Relaxed crystal structures

BaFe8CoSi4 (I4/mcm), relaxed in r2SCAN:
{"group": "I4/mcm", "cell": {"a": 8.163, "c": 11.848}, "sites": [["Ba", "4a", 0, 0, 0.25], ["Fe", "16k", 0.0649, 0.2074, 0], ["Fe", "16l", 0.6137, 0.1137, 0.1781], ["Co", "4d", 0, 0.5, 0], ["Si", "16l", 0.177, 0.677, 0.1138]]}

Ba2FeCu3As4 (P42/mcm), relaxed in r2SCAN:
{"group": "P4_2/mcm", "cell": {"a": 5.804, "c": 12.596}, "sites": [["Ba", "4i", 0.2543, 0.2543, 0], ["Fe", "2b", 0, 0, 0.25], ["Cu", "2d", 0.5, 0.5, 0.25], ["Cu", "4e", 0, 0.5, 0.25], ["As", "8o", 0.2445, 0.2445, 0.3549]]}

Ra2FeCu3As4 (P42/mcm), relaxed in r2SCAN:
{"group": "P4_2/mcm", "cell": {"a": 5.851, "c": 12.97}, "sites": [["Ra", "4i", 0.2545, 0.2545, 0], ["Fe", "2b", 0, 0, 0.25], ["Cu", "2d", 0.5, 0.5, 0.25], ["Cu", "4e", 0, 0.5, 0.25], ["As", "8o", 0.2445, 0.2445, 0.3507]]}

BaFe6Co6B6 (R-3m), relaxed in r2SCAN:
{"group": "R-3m", "cell": {"a": 9.683, "c": 7.461}, "sites": [["Ba", "3a", 0, 0, 0], ["Co", "18g", 0.3642, 0, 0.5], ["Fe", "18h", 0.4235, 0.5765, 0.0389], ["B", "18h", 0.1828, 0.8172, 0.0375]]}

BaFeNiCuGe2 (P-6m2), relaxed in r2SCAN:
{"group": "P-6m2", "cell": {"a": 4.107, "c": 15.331}, "sites": [["Ba", "1a", 0, 0, 0], ["Ba", "1b", 0, 0, 0.5], ["Fe", "2g", 0, 0, 0.2476], ["Ni", "2h", "1/3", "2/3", 0.187], ["Ge", "2i", "2/3", "1/3", 0.154], ["Ge", "2h", "1/3", "2/3", 0.3451], ["Cu", "2i", "2/3", "1/3", 0.3166]]}

BaFe3CuAs3 (Pccm), relaxed in r2SCAN:
{"group": "Pccm", "cell": {"a": 5.554, "b": 18.978, "c": 5.696}, "sites": [["Ba", "4q", 0.7469, 0.1765, 0], ["Fe", "2e", 0, 0, 0.25], ["Fe", "2f", 0.5, 0, 0.25], ["Fe", "4k", 0, 0.3559, 0.25], ["Cu", "4l", 0.5, 0.3488, 0.25], ["Fe", "4q", 0.2384, 0.4336, 0], ["As", "4q", 0.2495, 0.074, 0], ["As", "4q", 0.2401, 0.2771, 0], ["As", "4q", 0.7488, 0.4341, 0]]}

BaFeRh3As3 (Cmme), relaxed in r2SCAN:
{"group": "Cmme", "cell": {"a": 8.005, "b": 8.061, "c": 9.432}, "sites": [["Ba", "4d", 0, 0, 0.5], ["Fe", "4g", 0, 0.25, 0.1495], ["Rh", "4g", 0, 0.25, 0.8447], ["Rh", "8l", 0.25, 0, 0.1551], ["As", "4c", 0, 0, 0], ["As", "8n", 0.2447, 0.25, 0.2977]]}

BaCaFeCu3As4 (Cmmm), relaxed in r2SCAN:
{"group": "Cmmm", "cell": {"a": 8.161, "b": 8.111, "c": 11.786}, "sites": [["Ba", "4h", 0.2533, 0, 0.5], ["Ca", "4i", 0, 0.2532, 0], ["Fe", "4k", 0, 0, 0.2233], ["Cu", "4l", 0, 0.5, 0.2277], ["Cu", "8m", 0.25, 0.25, 0.228], ["As", "8o", 0.2463, 0, 0.1104], ["As", "8n", 0, 0.2439, 0.3401]]}

AcFe9Si4 (I4/mcm), relaxed in r2SCAN:
{"group": "I4/mcm", "cell": {"a": 8.126, "c": 11.752}, "sites": [["Ac", "4a", 0, 0, 0.25], ["Fe", "16k", 0.0627, 0.2046, 0], ["Fe", "16l", 0.6141, 0.1141, 0.178], ["Fe", "4d", 0, 0.5, 0], ["Si", "16l", 0.1783, 0.6783, 0.1179]]}

Ba2FePdCuZnAs4 (Pccm), relaxed in r2SCAN:
{"group": "Pccm", "cell": {"a": 5.92, "b": 5.799, "c": 12.787}, "sites": [["Ba", "4q", 0.2573, 0.2496, 0], ["Fe", "2e", 0, 0, 0.25], ["Pd", "2f", 0.5, 0, 0.25], ["Cu", "2g", 0, 0.5, 0.25], ["Zn", "2h", 0.5, 0.5, 0.25], ["As", "8r", 0.2331, 0.2454, 0.3581]]}

AcFe9Si4 (P63/mmc), relaxed in r2SCAN:
{"group": "P6_3/mmc", "cell": {"a": 3.992, "c": 27.738}, "sites": [["Ac", "2c", "1/3", "2/3", 0.25], ["Fe", "2a", 0, 0, 0], ["Fe", "4f", "1/3", "2/3", 0.0285], ["Fe", "4e", 0, 0, 0.0856], ["Fe", "4f", "1/3", "2/3", 0.1185], ["Fe", "4f", "1/3", "2/3", 0.8504], ["Si", "4f", "1/3", "2/3", 0.9389], ["Si", "4e", 0, 0, 0.1685]]}

AcFe9Si4 (R-3m), relaxed in r2SCAN:
{"group": "R-3m", "cell": {"a": 3.994, "c": 41.637}, "sites": [["Ac", "3b", 0, 0, 0.5], ["Fe", "3a", 0, 0, 0], ["Fe", "6c", 0, 0, 0.3524], ["Fe", "6c", 0, 0, 0.057], ["Fe", "6c", 0, 0, 0.4123], ["Fe", "6c", 0, 0, 0.2337], ["Si", "6c", 0, 0, 0.2928], ["Si", "6c", 0, 0, 0.1122]]}
